Relaxed structures from a DFT study of interstitial Ta in HfZrO4 (P21)

They can include metastable forms and reference structures, such as a clean host or a free molecule. Learned potentials proposed many of the starting structures, and made any amorphous part.

A periodic cell (Hf16O64TaZr16, charge +3), relaxed in r2SCAN:
97
Lattice="-0.0046 0 10.5321 10.0993 0 5.2652 -0.0023 10.1551 5.266" pbc="T T T"
Zr 1.19 2.564 2.492
Zr 3.884 0.065 2.733
O 2.872 3.25 3.378
O 0.197 1.263 3.813
O 0.222 6.319 3.844
O 5.207 1.248 3.854
O 0.133 3.79 4.044
O 2.806 0.746 4.457
O 7.907 0.775 4.543
O 2.804 5.877 4.66
Hf 3.817 2.476 5.162
Hf 6.273 0.01 5.411
Hf 1.122 5.086 5.456
O 2.186 3.324 5.974
O 2.2 8.375 6.019
O 7.326 3.3 6.118
O 4.884 1.243 6.429
O 9.926 1.258 6.493
O 4.813 6.35 6.556
O 4.904 3.771 6.832
O 2.198 0.788 7.086
O 7.237 0.757 7.164
O 2.086 5.742 7.229
O 7.167 5.817 7.266
Zr 1.136 2.54 7.715
Zr 6.217 7.625 7.739
Zr 6.227 2.469 7.762
Zr 1.196 7.58 7.764
Zr 3.784 5.002 8.067
Zr 8.903 5.118 8.089
O 2.816 3.141 8.622
O 7.936 8.319 8.62
O 2.861 8.469 8.597
O 7.637 3.514 8.91
O 5.121 1.206 9.074
O 0.181 1.253 9.134
O 0.06 6.364 9.131
O 0.153 3.804 9.342
O 0.168 8.879 9.334
O 5.293 8.908 9.253
O 5.061 6.216 9.365
O 2.746 0.441 9.658
O 4.969 3.714 9.692
O 7.872 0.785 9.766
O 7.971 5.899 9.821
O 2.553 6.105 9.781
Hf 3.638 2.043 10.323
Hf 3.886 7.85 10.299
Hf 8.995 2.476 10.367
Hf 8.926 7.632 10.371
Hf 6.586 4.72 10.608
Hf 0.889 5.16 10.678
Hf 1.164 10.139 10.69
Ta 3.759 4.969 10.924
O 2.411 3.498 11.159
O 7.298 8.415 11.267
O 2.255 8.475 11.297
O 7.39 3.094 11.402
O 9.899 1.24 11.715
O 4.939 1.318 11.699
O 9.885 6.359 11.741
O 4.6 6.497 11.845
O 4.928 8.901 11.848
O 9.883 3.81 11.93
O 9.938 8.873 11.953
O 2.363 1.003 12.129
O 5.128 3.995 12.189
O 2.17 5.71 12.334
O 7.177 5.781 12.363
O 7.2 0.635 12.469
Zr 1.198 7.599 13
Zr 6.214 7.585 12.977
Zr 6.257 2.509 13.108
Zr 3.829 10.047 13.192
Zr 8.846 5.086 13.332
Zr 8.906 10.12 13.31
Zr 3.883 5.077 13.607
O 2.93 8.201 13.837
O 7.892 8.327 13.892
O 7.891 3.294 13.98
O 5.3 6.339 14.511
O 0.197 8.853 14.579
O 5.248 8.875 14.554
O 5.191 3.765 14.811
O 7.877 5.801 15.136
Hf 8.91 2.514 15.646
Hf 8.863 7.644 15.62
Hf 3.887 7.648 15.66
Hf 6.246 10.132 15.949
Hf 1.076 10.077 15.97
Hf 6.223 5.071 16.066
O 7.21 8.35 16.534
O 9.8 6.378 17.044
O 9.958 3.8 17.217
O 4.847 8.914 17.168
O 9.931 8.872 17.189
Zr 8.906 10.124 18.575

A periodic cell (Hf16O64TaZr16, charge +3, atomic moments summing to 1.6 μB), relaxed in r2SCAN:
97
Lattice="-0.0046 0 10.5321 10.0993 0 5.2652 -0.0023 10.1551 5.266" pbc="T T T"
Zr 1.195 2.586 2.485
Zr 3.868 0.051 2.749
O 2.855 3.294 3.398
O 0.19 1.28 3.814
O 0.22 6.333 3.847
O 5.198 1.246 3.862
O 0.126 3.803 4.046
O 2.796 0.768 4.469
O 7.895 0.778 4.551
O 2.803 5.897 4.641
Hf 3.815 2.487 5.156
Hf 6.257 0.007 5.419
Hf 1.103 5.099 5.441
O 2.21 3.365 5.999
O 2.211 8.417 6.028
O 7.316 3.306 6.112
O 4.877 1.252 6.438
O 9.926 1.27 6.487
O 4.808 6.348 6.546
O 4.903 3.768 6.8
O 2.197 0.787 7.095
O 7.233 0.764 7.17
O 2.086 5.804 7.17
O 7.166 5.826 7.262
Zr 1.144 2.545 7.722
Zr 6.223 7.636 7.748
Zr 6.228 2.481 7.764
Zr 1.18 7.608 7.765
Zr 3.755 5.023 7.955
Zr 8.91 5.132 8.082
O 2.821 3.194 8.617
O 7.931 8.339 8.625
O 2.85 8.464 8.62
O 7.648 3.525 8.908
O 5.143 1.224 9.087
O 0.173 1.265 9.131
O 0.058 6.373 9.124
O 0.143 3.805 9.334
O 5.005 6.222 9.337
O 0.166 8.894 9.336
O 5.281 8.89 9.279
O 4.99 3.733 9.626
O 2.754 0.53 9.678
O 2.534 6.017 9.686
O 7.875 0.789 9.773
O 7.95 5.929 9.806
Hf 3.873 7.802 10.328
Hf 3.68 2.13 10.356
Hf 8.99 2.481 10.366
Hf 8.927 7.654 10.371
Hf 6.585 4.735 10.594
Hf 0.908 5.14 10.672
Hf 1.163 10.147 10.691
Ta 3.82 4.989 10.858
O 2.352 3.515 11.155
O 2.227 8.448 11.281
O 7.291 8.415 11.275
O 7.36 3.096 11.39
O 4.933 1.29 11.711
O 9.904 1.252 11.716
O 9.87 6.368 11.734
O 9.886 3.817 11.926
O 4.642 6.471 11.931
O 4.913 8.903 11.867
O 9.936 8.89 11.95
O 2.35 1.005 12.179
O 5.034 3.924 12.182
O 2.216 5.747 12.317
O 7.176 5.767 12.365
O 7.203 0.645 12.473
Zr 1.205 7.612 12.998
Zr 6.22 7.593 12.984
Zr 6.245 2.505 13.107
Zr 3.845 10.084 13.223
Zr 8.847 5.09 13.334
Zr 8.905 10.134 13.312
Zr 3.9 5.116 13.639
O 2.922 8.244 13.855
O 7.899 8.335 13.9
O 7.881 3.298 13.974
O 5.309 6.358 14.54
O 0.202 8.871 14.585
O 5.245 8.889 14.568
O 5.19 3.783 14.79
O 7.884 5.806 15.137
Hf 8.9 2.518 15.645
Hf 8.873 7.648 15.624
Hf 3.885 7.677 15.669
Hf 1.091 10.111 15.968
Hf 6.25 10.138 15.957
Hf 6.24 5.078 16.063
O 7.213 8.35 16.539
O 9.823 6.38 17.042
O 9.932 3.808 17.221
O 4.853 8.905 17.185
O 9.924 8.881 17.195
Zr 8.908 10.137 18.58

A periodic cell (Hf16O64TaZr16, charge +1), relaxed in r2SCAN:
97
Lattice="-0.0046 0 10.5321 10.0993 0 5.2652 -0.0023 10.1551 5.266" pbc="T T T"
O 2.246 0.875 1.875
Zr 0.996 2.578 2.539
O 5.149 1.206 3.746
O 2.494 3.651 3.661
O 0.177 6.345 3.836
O 0.137 1.248 3.878
O 0.042 3.835 4.137
O 2.761 0.889 4.418
Hf 3.804 2.517 5.252
Hf 1.189 0.02 5.419
Hf 1.221 5.044 5.403
O 7.211 3.244 5.918
O 2.198 3.347 6.121
O 2.348 8.527 6.094
O 4.88 1.226 6.431
O 4.867 6.313 6.448
O 9.881 1.266 6.476
O 4.875 3.792 6.677
O 2.232 0.799 7.113
O 7.193 5.726 7.146
O 7.217 0.678 7.151
O 2.18 5.827 7.165
Zr 6.261 2.525 7.716
Zr 6.304 7.536 7.742
Zr 1.169 7.597 7.727
Zr 1.163 2.565 7.779
Zr 3.883 9.889 8.006
Zr 3.866 5.094 8.057
Zr 8.897 5.096 8.077
O 7.948 3.21 8.573
O 7.979 8.321 8.603
O 2.859 3.306 8.675
O 2.85 8.235 8.695
O 5.233 1.245 9.079
O 0.208 6.333 9.135
O 5.23 6.317 9.128
O 0.172 1.258 9.153
O 5.291 3.796 9.297
O 5.24 8.822 9.347
O 0.215 8.883 9.33
O 0.234 3.792 9.38
O 7.887 0.722 9.791
O 2.827 0.781 9.767
O 2.864 5.787 9.849
O 7.856 5.855 9.789
Hf 3.922 2.519 10.256
Hf 8.909 2.506 10.388
Hf 3.873 7.566 10.412
Hf 8.956 7.606 10.363
Hf 1.202 0.038 10.721
Hf 1.193 5.083 10.735
Hf 6.231 5.059 10.696
Hf 6.23 10.125 10.675
O 7.282 3.294 11.221
O 7.29 8.376 11.224
O 2.258 8.453 11.267
O 2.33 3.346 11.469
O 4.907 1.204 11.679
O 9.934 1.27 11.743
O 4.888 6.317 11.741
O 9.944 6.341 11.699
O 4.897 3.735 11.92
O 4.899 8.85 11.94
O 9.962 8.884 11.924
O 9.912 3.802 11.981
O 7.309 0.675 12.377
O 7.255 5.799 12.421
O 2.187 5.927 12.399
Zr 6.408 2.444 12.975
Zr 6.268 7.602 12.989
Zr 1.19 7.653 13.013
Ta 3.709 2.392 13.065
Zr 8.938 5.102 13.334
Zr 3.869 10.136 13.296
Zr 8.898 10.126 13.315
Zr 3.81 5.187 13.373
O 7.965 3.321 13.917
O 7.976 8.292 13.858
O 2.894 8.371 13.908
O 5.264 6.324 14.41
O 5.047 3.715 14.51
O 0.23 8.89 14.628
O 5.277 8.869 14.581
O 7.833 0.798 15.017
O 7.899 5.809 15.099
O 2.808 6.003 15.106
Hf 8.918 2.546 15.629
Hf 3.914 7.646 15.645
Hf 8.957 7.599 15.626
Hf 6.209 5.037 15.931
Hf 6.267 10.096 15.939
O 7.304 8.323 16.494
O 9.911 6.354 17.002
O 9.882 3.834 17.182
O 4.989 8.803 17.188
O 9.95 8.895 17.2
Zr 8.964 10.135 18.602

A periodic cell (Hf16O64TaZr16, charge +5), relaxed in r2SCAN:
97
Lattice="-0.0046 0 10.5321 10.0993 0 5.2652 -0.0023 10.1551 5.266" pbc="T T T"
Zr 1.124 2.487 2.474
O 2.766 3.052 3.469
O 0.1 1.224 3.781
O 5.037 1.23 3.797
O 0.186 6.314 3.823
O 0.097 3.766 4.1
O 2.669 0.518 4.264
O 5.037 3.618 4.799
O 2.599 6.101 4.766
Hf 3.581 2.067 5.231
Hf 1.007 5.095 5.519
O 2.341 3.508 5.985
O 2.287 8.529 6.014
O 7.508 3.335 6.251
O 4.855 6.275 6.345
O 4.998 1.226 6.441
O 9.943 1.246 6.402
O 2.404 0.972 6.768
O 7.369 0.716 6.957
O 7.359 5.976 7.145
O 5.293 3.896 7.319
O 2.066 5.774 7.28
Zr 1.188 2.522 7.681
Zr 1.18 7.587 7.692
Zr 6.226 7.631 7.682
Zr 6.452 2.336 7.845
Zr 3.828 10.14 7.865
Zr 3.83 5.022 8.043
Zr 8.947 5.1 8.052
O 2.891 8.292 8.518
O 2.798 3.212 8.645
O 7.885 8.458 8.623
O 5.127 6.372 8.939
O 0.107 1.244 9.029
O 7.628 3.628 8.978
O 5.079 1.305 9.077
O 0.124 6.317 9.099
O 5.266 8.932 9.181
O 0.096 3.751 9.313
O 0.151 8.824 9.28
O 2.636 0.614 9.445
O 7.696 0.999 9.526
O 7.927 6.014 9.715
O 4.762 3.958 10.039
O 2.778 5.854 9.963
Hf 3.927 7.756 10.196
Hf 3.585 2.108 10.319
Hf 8.924 7.671 10.309
Hf 8.902 2.502 10.392
Hf 6.242 0.035 10.614
Hf 6.58 4.927 10.573
Hf 0.923 5.061 10.555
Hf 1.107 10.012 10.638
Hf 6.261 10.117 10.597
O 2.34 3.516 11.232
O 2.253 8.364 11.238
O 7.294 8.425 11.224
O 7.298 3.271 11.442
O 5.019 6.361 11.4
Ta 3.748 4.919 11.482
O 9.946 1.212 11.643
O 4.936 1.326 11.663
O 9.825 6.371 11.728
O 4.882 8.836 11.801
O 9.949 8.881 11.862
O 2.38 1.045 11.994
O 9.894 3.768 11.975
O 7.308 0.778 12.267
O 7.226 5.818 12.338
O 4.908 3.986 12.662
O 2.479 5.719 12.664
Zr 6.224 7.564 12.946
Zr 1.254 7.586 13.035
Zr 6.331 2.363 13.172
Zr 3.907 10.089 13.172
Zr 8.912 10.06 13.245
Zr 8.816 5.096 13.336
O 2.936 8.335 13.826
O 7.901 8.323 13.855
O 7.721 3.47 14.102
O 5.143 6.317 14.321
Zr 3.768 4.807 14.387
O 0.215 8.853 14.514
O 5.286 8.929 14.477
O 7.686 0.977 14.821
O 7.858 5.866 15.1
Hf 8.888 2.48 15.6
Hf 8.871 7.589 15.63
Hf 3.928 7.704 15.602
Hf 1.107 10.093 15.889
Hf 6.368 4.953 16.19
O 7.309 8.504 16.47
O 10.007 6.339 16.988
O 4.901 8.9 17.081
O 10.022 3.813 17.216
O 9.967 8.832 17.186
Zr 8.917 10.109 18.48

A periodic cell (Hf16O64TaZr16, charge +2, atomic moments summing to 0.8 μB), relaxed in r2SCAN:
97
Lattice="-0.0046 0 10.5321 10.0993 0 5.2652 -0.0023 10.1551 5.266" pbc="T T T"
Zr 1.197 2.575 2.477
Zr 3.875 0.05 2.761
O 2.869 3.273 3.374
O 0.19 1.265 3.812
O 0.22 6.324 3.84
O 5.208 1.243 3.871
O 0.142 3.793 4.037
O 2.805 0.768 4.489
O 7.898 0.768 4.561
O 2.812 5.873 4.613
Hf 3.83 2.505 5.148
Hf 6.256 0.013 5.436
Hf 1.129 5.09 5.434
O 2.191 3.324 5.98
O 2.209 8.385 6.023
O 7.302 3.292 6.105
O 4.866 1.255 6.445
O 9.923 1.259 6.486
O 4.819 6.349 6.548
O 4.882 3.773 6.779
O 2.18 0.769 7.12
O 7.226 0.766 7.188
O 2.094 5.775 7.162
O 7.164 5.807 7.263
Zr 1.141 2.537 7.724
Zr 6.2 2.501 7.773
Zr 1.204 7.575 7.777
Zr 6.211 7.617 7.759
Zr 3.767 5.017 8.041
Zr 8.905 5.121 8.085
O 2.818 3.175 8.628
O 7.934 8.32 8.627
O 2.853 8.481 8.621
O 7.671 3.498 8.893
O 5.146 1.195 9.086
O 0.171 1.255 9.135
O 0.041 6.362 9.114
O 0.153 3.799 9.333
O 5.048 6.227 9.339
O 5.285 8.888 9.29
O 0.166 8.878 9.352
O 5.045 3.691 9.583
O 2.759 0.526 9.698
O 2.512 6.101 9.673
O 7.883 0.765 9.792
O 7.955 5.909 9.817
Hf 3.877 7.789 10.332
Hf 3.7 2.131 10.352
Hf 8.995 2.478 10.361
Hf 8.926 7.635 10.38
Hf 6.558 4.729 10.605
Hf 0.927 5.143 10.668
Hf 1.166 10.144 10.693
Ta 3.787 4.966 10.83
O 2.327 3.474 11.164
O 7.302 8.421 11.283
O 2.242 8.463 11.295
O 7.379 3.089 11.39
O 9.901 1.243 11.718
O 4.936 1.278 11.713
O 9.881 6.355 11.729
O 9.89 3.808 11.922
O 4.681 6.468 11.884
O 4.915 8.905 11.879
O 9.949 8.874 11.971
O 5.075 3.901 12.141
O 2.34 0.968 12.206
O 2.205 5.767 12.296
O 7.184 5.763 12.376
O 7.202 0.626 12.48
Zr 1.202 7.602 12.993
Zr 6.209 7.579 12.984
Zr 6.255 2.496 13.1
Zr 3.832 10.07 13.229
Zr 8.851 5.076 13.327
Zr 8.898 10.12 13.316
Zr 3.914 5.092 13.549
O 2.913 8.241 13.859
O 7.892 8.328 13.904
O 7.898 3.278 13.97
O 5.304 6.343 14.519
O 0.195 8.861 14.599
O 5.238 8.868 14.578
O 5.212 3.773 14.764
O 7.876 5.792 15.138
Hf 8.866 7.633 15.624
Hf 8.901 2.517 15.651
Hf 3.883 7.641 15.666
Hf 1.096 10.094 15.981
Hf 6.249 10.115 15.961
Hf 6.22 5.072 16.055
O 7.21 8.333 16.544
O 9.819 6.371 17.036
O 9.925 3.802 17.217
O 4.851 8.896 17.195
O 9.925 8.872 17.203
Zr 8.908 10.124 18.589

A periodic cell (Hf16O64TaZr16, charge +4, atomic moments summing to 0.8 μB), relaxed in r2SCAN:
97
Lattice="-0.0046 0 10.5321 10.0993 0 5.2652 -0.0023 10.1551 5.266" pbc="T T T"
Zr 1.13 2.514 2.467
Zr 3.856 0.01 2.629
O 2.764 3.086 3.475
O 0.132 1.241 3.79
O 5.081 1.243 3.803
O 0.176 6.328 3.839
O 0.109 3.783 4.085
O 2.706 0.562 4.301
O 5.005 3.67 4.716
O 2.665 6.034 4.719
Hf 3.603 2.151 5.234
Hf 1.057 5.101 5.501
O 2.269 3.456 6.025
O 2.25 8.476 5.99
O 7.449 3.321 6.193
O 4.986 1.232 6.429
O 9.934 1.256 6.426
O 4.836 6.308 6.402
O 2.395 0.958 6.811
O 7.339 0.703 7.004
O 7.289 5.932 7.177
O 5.23 3.875 7.25
O 2.085 5.784 7.264
Zr 1.185 2.547 7.692
Zr 1.186 7.596 7.697
Zr 6.209 7.628 7.694
Zr 6.427 2.364 7.821
Zr 3.833 5.034 8.051
Zr 8.912 5.12 8.071
O 2.887 8.331 8.524
O 2.821 3.188 8.646
O 7.902 8.42 8.612
O 7.629 3.606 8.96
O 5.114 6.385 8.976
O 0.139 1.25 9.058
O 5.092 1.29 9.067
O 0.138 6.346 9.126
O 5.271 8.94 9.194
O 0.138 3.784 9.339
O 0.152 8.853 9.285
O 2.67 0.557 9.49
O 7.735 0.966 9.57
O 7.916 5.983 9.763
O 2.753 5.879 9.924
O 4.797 3.94 9.989
Hf 3.925 7.764 10.202
Hf 3.599 2.09 10.309
Hf 8.922 7.66 10.322
Hf 8.944 2.503 10.381
Hf 6.244 0.016 10.616
Hf 6.574 4.876 10.638
Hf 0.911 5.127 10.635
Hf 1.125 10.045 10.649
Hf 6.267 10.132 10.606
O 2.337 3.479 11.228
O 2.249 8.385 11.23
O 7.287 8.416 11.224
O 7.355 3.226 11.424
Ta 3.73 4.901 11.421
O 4.978 6.367 11.457
O 9.945 1.227 11.665
O 4.939 1.309 11.657
O 9.852 6.373 11.733
O 4.887 8.84 11.804
O 9.94 8.886 11.877
O 2.373 1.023 12.026
O 9.895 3.791 11.972
O 7.286 0.724 12.305
O 7.236 5.811 12.37
O 5.06 3.926 12.537
O 2.235 5.725 12.494
Zr 1.235 7.582 13.013
Zr 6.23 7.57 12.952
Zr 6.337 2.384 13.142
Zr 3.896 10.079 13.162
Zr 8.92 10.084 13.26
Zr 8.854 5.102 13.353
O 2.945 8.286 13.802
O 7.902 8.331 13.852
O 7.789 3.425 14.056
Zr 3.816 4.853 14.095
O 5.24 6.313 14.405
O 0.205 8.861 14.529
O 5.277 8.915 14.482
O 7.754 0.926 14.882
O 7.881 5.844 15.117
Hf 8.905 2.511 15.605
Hf 8.861 7.608 15.619
Hf 3.914 7.679 15.611
Hf 1.097 10.093 15.904
Hf 6.299 4.992 16.15
O 7.276 8.462 16.466
O 9.888 6.37 17.013
O 4.878 8.904 17.09
O 9.984 3.821 17.225
O 9.962 8.855 17.178
Zr 8.923 10.115 18.511

A periodic cell (Hf16O64TaZr16, charge +5), relaxed in r2SCAN:
97
Lattice="-0.0046 0 10.5321 10.0993 0 5.2652 -0.0023 10.1551 5.266" pbc="T T T"
Zr 1.228 2.273 2.607
O 4.793 1.274 3.441
O 2.747 3.248 3.427
O 2.422 0.752 4.025
O 5.202 3.495 4.598
O 2.347 6.307 4.604
Hf 3.655 2.076 5.054
Hf 1.027 5.007 5.54
O 2.828 3.877 5.822
O 4.721 5.921 5.83
O 5.064 1.087 6.164
O 2.495 8.716 6.169
O 10.069 1.196 6.382
O 7.829 3.525 6.481
O 2.462 1.158 6.614
O 7.574 0.973 6.744
O 0.114 3.741 6.969
O 5.428 3.886 7.188
O 2.125 5.909 7.193
Zr 3.755 9.956 7.7
Zr 6.416 2.298 7.845
Zr 3.78 4.898 7.773
Zr 1.162 2.26 7.933
Zr 1.127 7.491 7.851
Zr 6.387 7.534 7.932
Zr 8.866 4.877 8.032
O 2.713 3.334 8.59
O 4.831 6.469 8.591
O 4.835 1.402 8.694
O 2.71 8.4 8.698
O 10.003 1.117 9.045
O 7.517 3.645 9.131
O 0.037 6.146 9.135
O 10.066 6.16 9.138
O 7.692 8.736 9.06
O 2.385 0.842 9.261
O 5.165 8.955 9.26
O 7.489 1.097 9.422
O 0.059 8.696 9.428
O -0.004 3.541 9.55
O 7.551 6.25 9.546
O 10.082 3.632 9.615
O 4.834 3.917 10.033
O 2.71 5.896 10.049
Hf 3.656 2.095 10.216
Hf 3.898 7.704 10.219
Hf 8.906 7.554 10.448
Hf 8.782 2.325 10.504
Hf 0.953 4.906 10.63
Hf 6.593 4.886 10.63
Hf 6.392 9.913 10.602
Hf 1.154 9.989 10.62
O 2.459 3.501 11.182
O 5.096 6.303 11.187
O 5.027 1.132 11.385
O 2.539 8.69 11.386
Ta 3.777 4.901 11.518
O 7.586 8.6 11.648
O 10.021 1.137 11.659
O 7.62 3.531 11.732
O 9.821 6.271 11.752
O 2.483 1.08 11.887
O 5.072 8.721 11.89
O 10.082 8.822 12.015
O 7.493 1.027 12.086
O 0.062 8.768 12.092
O 0.203 3.824 12.273
O 7.345 5.97 12.275
O 5.033 4.054 12.657
O 2.528 5.742 12.672
Zr 3.794 9.992 12.963
Zr 6.319 7.522 13.134
Zr 8.825 9.971 13.213
Zr 6.284 2.398 13.26
Zr 8.786 4.913 13.3
Zr 1.256 7.386 13.273
O 4.814 6.545 13.972
O 2.758 8.519 13.973
O 9.962 1.054 14.328
O 7.644 8.674 14.311
O 7.579 3.627 14.398
Zr 3.769 4.9 14.558
O 5.123 9.05 14.559
O 7.386 1.128 14.686
O 0.165 8.66 14.695
O 7.579 6.153 14.882
Hf 3.898 7.722 15.59
Hf 8.745 2.24 15.712
Hf 8.87 7.469 15.775
Hf 1.152 10.041 15.871
Hf 6.39 9.963 15.885
Hf 6.516 4.787 16.064
O 7.628 8.658 16.925
O 10.034 6.265 17.002
O 5.089 8.646 17.147
O 7.436 6.056 17.498
Zr 8.824 9.975 18.365

A periodic cell (Hf16O64TaZr16, charge +5), relaxed in HSE06:
97
Lattice="-0.0046 0 10.5321 10.0993 0 5.2652 -0.0023 10.1551 5.266" pbc="T T T"
Zr 1.128 2.484 2.479
O 2.739 3.079 3.49
O 0.102 1.222 3.769
O 5.045 1.242 3.783
O 0.193 6.309 3.809
O 0.083 3.764 4.096
O 2.686 0.527 4.267
O 5.016 3.638 4.796
O 2.616 6.08 4.754
Hf 3.585 2.077 5.241
Hf 1.016 5.082 5.521
O 2.325 3.493 6.02
O 2.275 8.513 6.023
O 7.501 3.333 6.257
O 5.007 1.219 6.448
O 9.956 1.244 6.407
O 4.868 6.279 6.357
O 2.412 0.969 6.786
O 7.388 0.731 6.954
O 7.375 5.988 7.144
O 5.278 3.881 7.321
O 2.092 5.797 7.279
Zr 1.189 2.513 7.684
Zr 1.178 7.583 7.692
Zr 6.226 7.63 7.684
Zr 6.454 2.335 7.839
Zr 3.837 10.143 7.875
Zr 3.832 5.02 8.044
Zr 8.953 5.094 8.053
O 2.869 8.315 8.524
O 7.868 8.475 8.626
O 2.775 3.229 8.653
O 5.128 6.37 8.931
O 0.107 1.235 9.017
O 7.62 3.631 8.966
O 5.082 1.306 9.065
O 0.116 6.309 9.085
O 5.256 8.935 9.174
O 0.077 3.744 9.31
O 0.141 8.822 9.275
O 2.649 0.615 9.448
O 7.703 0.994 9.513
O 7.937 6.011 9.697
O 4.756 3.967 10.031
O 2.784 5.849 9.955
Hf 3.92 7.757 10.195
Hf 3.593 2.115 10.322
Hf 8.924 7.669 10.312
Hf 8.897 2.493 10.393
Hf 6.249 0.027 10.61
Hf 6.578 4.937 10.564
Hf 0.921 5.051 10.552
Hf 1.114 10.009 10.638
Hf 6.269 10.112 10.595
O 2.341 3.518 11.246
O 2.244 8.356 11.249
O 7.29 8.421 11.236
O 7.29 3.28 11.443
O 5.022 6.359 11.403
Ta 3.747 4.922 11.474
O 9.959 1.209 11.646
O 4.947 1.318 11.669
O 9.838 6.366 11.732
O 4.883 8.831 11.814
O 9.948 8.878 11.877
O 2.39 1.046 12.013
O 9.895 3.762 11.991
O 7.333 0.797 12.257
O 7.241 5.837 12.336
O 4.896 3.978 12.65
O 2.494 5.735 12.65
Zr 6.227 7.566 12.948
Zr 1.248 7.588 13.033
Zr 6.336 2.36 13.151
Zr 3.908 10.084 13.174
Zr 8.914 10.061 13.244
Zr 8.81 5.083 13.334
O 2.911 8.35 13.828
O 7.879 8.349 13.862
O 7.702 3.469 14.093
Zr 3.779 4.813 14.348
O 5.143 6.327 14.31
O 0.205 8.85 14.511
O 5.271 8.929 14.471
O 7.7 0.961 14.81
O 7.858 5.863 15.082
Hf 8.882 2.465 15.599
Hf 8.865 7.584 15.628
Hf 3.924 7.7 15.605
Hf 1.115 10.088 15.892
Hf 6.37 4.954 16.192
O 7.3 8.498 16.487
O 10.013 6.336 16.992
O 4.9 8.899 17.096
O 10.026 3.808 17.233
O 9.965 8.83 17.197
Zr 8.919 10.105 18.48

A periodic cell (Hf16O64TaZr16, charge +4, net moment 1 μB), relaxed in HSE06:
97
Lattice="-0.0046 0 10.5321 10.0993 0 5.2652 -0.0023 10.1551 5.266" pbc="T T T"
Zr 1.131 2.51 2.471
Zr 3.862 0.012 2.634
O 2.745 3.107 3.483
O 0.135 1.239 3.778
O 5.088 1.25 3.79
O 0.178 6.325 3.826
O 0.1 3.782 4.079
O 2.721 0.566 4.302
O 4.993 3.683 4.714
O 2.675 6.021 4.717
Hf 3.607 2.159 5.239
Hf 1.062 5.092 5.505
O 2.257 3.444 6.045
O 2.239 8.465 6
O 7.44 3.318 6.194
O 4.995 1.228 6.436
O 9.946 1.255 6.432
O 4.849 6.312 6.412
O 2.404 0.958 6.825
O 7.356 0.715 7.005
O 7.306 5.945 7.178
O 5.22 3.868 7.256
O 2.105 5.803 7.266
Zr 1.185 2.539 7.694
Zr 1.182 7.593 7.697
Zr 6.207 7.626 7.694
Zr 6.428 2.364 7.81
Zr 3.833 5.034 8.051
Zr 8.918 5.114 8.071
O 2.867 8.35 8.526
O 2.802 3.203 8.648
O 7.884 8.435 8.614
O 7.623 3.605 8.946
O 0.141 1.245 9.045
O 5.112 6.385 8.965
O 5.099 1.295 9.056
O 0.133 6.34 9.112
O 5.26 8.942 9.186
O 0.123 3.781 9.334
O 0.143 8.85 9.28
O 2.685 0.557 9.491
O 7.75 0.952 9.565
O 7.925 5.976 9.748
O 2.758 5.877 9.914
O 4.787 3.951 9.981
Hf 3.916 7.762 10.201
Hf 3.606 2.097 10.309
Hf 8.922 7.657 10.322
Hf 8.942 2.496 10.379
Hf 6.251 0.011 10.617
Hf 6.572 4.882 10.632
Hf 0.918 5.119 10.633
Hf 6.274 10.125 10.604
Hf 1.13 10.04 10.65
O 2.339 3.482 11.24
O 2.238 8.376 11.24
O 7.28 8.408 11.235
O 7.344 3.229 11.423
Ta 3.726 4.909 11.406
O 4.981 6.364 11.46
O 9.955 1.224 11.669
O 4.946 1.305 11.664
O 9.862 6.371 11.74
O 4.886 8.836 11.817
O 9.938 8.885 11.889
O 2.383 1.028 12.042
O 9.897 3.786 11.985
O 7.303 0.74 12.306
O 7.248 5.826 12.369
O 5.044 3.925 12.533
O 2.257 5.74 12.493
Zr 1.233 7.578 13.012
Zr 6.232 7.572 12.954
Zr 6.332 2.387 13.126
Zr 3.9 10.076 13.167
Zr 8.923 10.084 13.261
Zr 8.851 5.091 13.351
O 2.922 8.305 13.804
O 7.884 8.349 13.855
O 7.773 3.424 14.046
Zr 3.817 4.855 14.095
O 5.233 6.32 14.389
O 0.196 8.859 14.524
O 5.264 8.917 14.476
O 7.771 0.908 14.878
O 7.883 5.838 15.102
Hf 8.901 2.499 15.604
Hf 8.857 7.604 15.619
Hf 3.91 7.675 15.611
Hf 1.103 10.09 15.906
Hf 6.299 4.994 16.153
O 7.265 8.454 16.478
O 9.897 6.365 17.017
O 4.876 8.904 17.104
O 9.989 3.817 17.237
O 9.961 8.852 17.19
Zr 8.925 10.11 18.511
